Relaxed structures: TiFe2Si

In TiFe2Si, every Si atom was replaced by Ge, Sn or Pb. Each began in the structure of TiFe2Si, and the atoms and the lattice relaxed within its symmetry.

TiFe2Si (Fm-3m), relaxed in LDA (Quantum ESPRESSO):
{"group": "Fm-3m", "cell": {"a": 5.578}, "sites": [["Fe", "8c", 0.25, 0.25, 0.25], ["Si", "4b", 0, 0, 0.5], ["Ti", "4a", 0, 0, 0]]}

TiFe2Si (Fm-3m), relaxed in SCAN (VASP):
{"group": "Fm-3m", "cell": {"a": 5.631}, "sites": [["Fe", "8c", 0.25, 0.25, 0.25], ["Si", "4b", 0, 0, 0.5], ["Ti", "4a", 0, 0, 0]]}

TiFe2Ge (Fm-3m), relaxed in BEEF-vdW (VASP):
{"group": "Fm-3m", "cell": {"a": 5.79}, "sites": [["Fe", "8c", 0.25, 0.25, 0.25], ["Ge", "4b", 0, 0, 0.5], ["Ti", "4a", 0, 0, 0]]}

TiFe2Ge (Fm-3m), relaxed in SCAN (VASP):
{"group": "Fm-3m", "cell": {"a": 5.716}, "sites": [["Fe", "8c", 0.25, 0.25, 0.25], ["Ge", "4b", 0, 0, 0.5], ["Ti", "4a", 0, 0, 0]]}

TiFe2Sn (Fm-3m), relaxed in BEEF-vdW (VASP):
{"group": "Fm-3m", "cell": {"a": 6.048}, "sites": [["Fe", "8c", 0.25, 0.25, 0.25], ["Sn", "4b", 0, 0, 0.5], ["Ti", "4a", 0, 0, 0]]}

TiFe2Pb (Fm-3m), relaxed in PBEsol (our DFT code):
{"group": "Fm-3m", "cell": {"a": 6.054}, "sites": [["Fe", "8c", 0.25, 0.25, 0.25], ["Pb", "4b", 0, 0, 0.5], ["Ti", "4a", 0, 0, 0]]}

TiFe2Pb (Fm-3m), relaxed in BEEF-vdW (VASP):
{"group": "Fm-3m", "cell": {"a": 6.157}, "sites": [["Fe", "8c", 0.25, 0.25, 0.25], ["Pb", "4b", 0, 0, 0.5], ["Ti", "4a", 0, 0, 0]]}

TiFe2Pb (Fm-3m), relaxed in LDA (Quantum ESPRESSO):
{"group": "Fm-3m", "cell": {"a": 5.992}, "sites": [["Fe", "8c", 0.25, 0.25, 0.25], ["Pb", "4b", 0, 0, 0.5], ["Ti", "4a", 0, 0, 0]]}

TiFe2Pb (Fm-3m), relaxed in SCAN (VASP):
{"group": "Fm-3m", "cell": {"a": 6.071}, "sites": [["Fe", "8c", 0.25, 0.25, 0.25], ["Pb", "4b", 0, 0, 0.5], ["Ti", "4a", 0, 0, 0]]}

TiFe2Pb (Fm-3m), relaxed in HSE06 (our DFT code):
{"group": "Fm-3m", "cell": {"a": 6.06}, "sites": [["Fe", "8c", 0.25, 0.25, 0.25], ["Pb", "4b", 0, 0, 0.5], ["Ti", "4a", 0, 0, 0]]}

TiFe2Ge (Fm-3m), held on the lattice of TiFe2Si, spin-polarized, relaxed in r2SCAN (our DFT code):
{"group": "Fm-3m", "cell": {"a": 5.645}, "sites": [["Fe", "8c", 0.25, 0.25, 0.25], ["Ge", "4b", 0, 0, 0.5], ["Ti", "4a", 0, 0, 0]]}

TiFe2Ge (Fm-3m), held on the lattice of TiFe2Si, spin-polarized, relaxed in PBEsol (our DFT code):
{"group": "Fm-3m", "cell": {"a": 5.627}, "sites": [["Fe", "8c", 0.25, 0.25, 0.25], ["Ge", "4b", 0, 0, 0.5], ["Ti", "4a", 0, 0, 0]]}

TiFe2Ge (Fm-3m), held on the lattice of TiFe2Si, spin-polarized, relaxed in BEEF-vdW (VASP):
{"group": "Fm-3m", "cell": {"a": 5.692}, "sites": [["Fe", "8c", 0.25, 0.25, 0.25], ["Ge", "4b", 0, 0, 0.5], ["Ti", "4a", 0, 0, 0]]}

TiFe2Ge (Fm-3m), held on the lattice of TiFe2Si, spin-polarized, relaxed in SCAN (VASP):
{"group": "Fm-3m", "cell": {"a": 5.631}, "sites": [["Fe", "8c", 0.25, 0.25, 0.25], ["Ge", "4b", 0, 0, 0.5], ["Ti", "4a", 0, 0, 0]]}

TiFe2Ge (Fm-3m), held on the lattice of TiFe2Si, spin-polarized, relaxed in LDA (SIESTA):
{"group": "Fm-3m", "cell": {"a": 5.585}, "sites": [["Fe", "8c", 0.25, 0.25, 0.25], ["Ge", "4b", 0, 0, 0.5], ["Ti", "4a", 0, 0, 0]]}
